Relaxed crystal structures

YCo2Si2 (I4/mmm), relaxed in r2SCAN:
{"group": "I4/mmm", "cell": {"a": 3.851, "c": 9.733}, "sites": [["Y", "2a", 0, 0, 0], ["Co", "4d", 0, 0.5, 0.25], ["Si", "4e", 0, 0, 0.3704]]}

MgCo6Ge2Si4 (P6/mmm), relaxed in PBEsol:
{"group": "P6/mmm", "cell": {"a": 4.906, "c": 7.424}, "sites": [["Mg", "1a", 0, 0, 0], ["Co", "6i", 0.5, 0, 0.2488], ["Si", "2c", "1/3", "2/3", 0], ["Si", "2d", "1/3", "2/3", 0.5], ["Ge", "2e", 0, 0, 0.3386]]}

LuCo2Si2 (I4/mmm), relaxed in r2SCAN:
{"group": "I4/mmm", "cell": {"a": 3.801, "c": 9.619}, "sites": [["Lu", "2a", 0, 0, 0], ["Co", "4d", 0, 0.5, 0.25], ["Si", "4e", 0, 0, 0.3732]]}

LuFeCoSi2 (I-4m2), relaxed in r2SCAN:
{"group": "I-4m2", "cell": {"a": 3.861, "c": 9.422}, "sites": [["Lu", "2a", 0, 0, 0], ["Fe", "2c", 0, 0.5, 0.25], ["Co", "2d", 0, 0.5, 0.75], ["Si", "4e", 0, 0, 0.3693]]}

ThFeCoSi2 (I-4m2), relaxed in PBEsol:
{"group": "I-4m2", "cell": {"a": 3.96, "c": 9.696}, "sites": [["Th", "2a", 0, 0, 0], ["Fe", "2c", 0, 0.5, 0.25], ["Co", "2d", 0, 0.5, 0.75], ["Si", "4e", 0, 0, 0.365]]}

ThFe2Si2 (I4/mmm), relaxed in PBEsol:
{"group": "I4/mmm", "cell": {"a": 4, "c": 9.516}, "sites": [["Th", "2a", 0, 0, 0], ["Fe", "4d", 0, 0.5, 0.25], ["Si", "4e", 0, 0, 0.3618]]}

YFeCoSi2 (I-4m2), relaxed in r2SCAN:
{"group": "I-4m2", "cell": {"a": 3.921, "c": 9.548}, "sites": [["Y", "2a", 0, 0, 0], ["Fe", "2c", 0, 0.5, 0.25], ["Co", "2d", 0, 0.5, 0.75], ["Si", "4e", 0, 0, 0.3669]]}

Y2FeCo3Si4 (C222), relaxed in r2SCAN:
{"group": "C222", "cell": {"a": 5.485, "b": 9.641, "c": 5.486}, "sites": [["Y", "4k", 0.25, 0.25, 0.7492], ["Fe", "2a", 0, 0, 0], ["Co", "2b", 0, 0.5, 0], ["Co", "2c", 0.5, 0, 0.5], ["Co", "2d", 0, 0, 0.5], ["Si", "8l", 0.2484, 0.1186, 0.2482]]}

LuCo2Si2 (P4/nmm), relaxed in r2SCAN:
{"group": "P4/nmm", "origin": 2, "cell": {"a": 3.839, "c": 9.413}, "sites": [["Lu", "2c", 0.25, 0.25, 0.2527], ["Co", "2a", 0.75, 0.25, 0], ["Co", "2c", 0.25, 0.25, 0.631], ["Si", "2b", 0.75, 0.25, 0.5], ["Si", "2c", 0.25, 0.25, 0.8708]]}

LuCo2Si2 (Pbcm), relaxed in r2SCAN:
{"group": "Pbcm", "cell": {"a": 7.581, "b": 6.895, "c": 5.153}, "sites": [["Lu", "4d", 0.2456, 0.5876, 0.25], ["Co", "4d", 0.1223, 0.9851, 0.25], ["Co", "4c", 0.3913, 0.25, 0], ["Si", "4d", 0.5816, 0.4526, 0.25], ["Si", "4c", 0.0542, 0.25, 0]]}

YCo2Si2 (P4/nmm), relaxed in r2SCAN:
{"group": "P4/nmm", "origin": 2, "cell": {"a": 3.896, "c": 9.469}, "sites": [["Y", "2c", 0.25, 0.25, 0.2528], ["Co", "2a", 0.75, 0.25, 0], ["Co", "2c", 0.25, 0.25, 0.629], ["Si", "2b", 0.75, 0.25, 0.5], ["Si", "2c", 0.25, 0.25, 0.8728]]}

YCo2Si2 (C2/m), relaxed in r2SCAN:
{"group": "C2/m", "cell": {"a": 10.714, "b": 3.751, "c": 8.198, "beta": 117.93}, "sites": [["Y", "2a", 0, 0, 0], ["Y", "2c", 0, 0, 0.5], ["Co", "4i", 0.2418, 0, 0.3732], ["Co", "4i", 0.3476, 0, 0.1403], ["Si", "4i", 0.2574, 0, 0.8297], ["Si", "4i", 0.4049, 0, 0.6821]]}
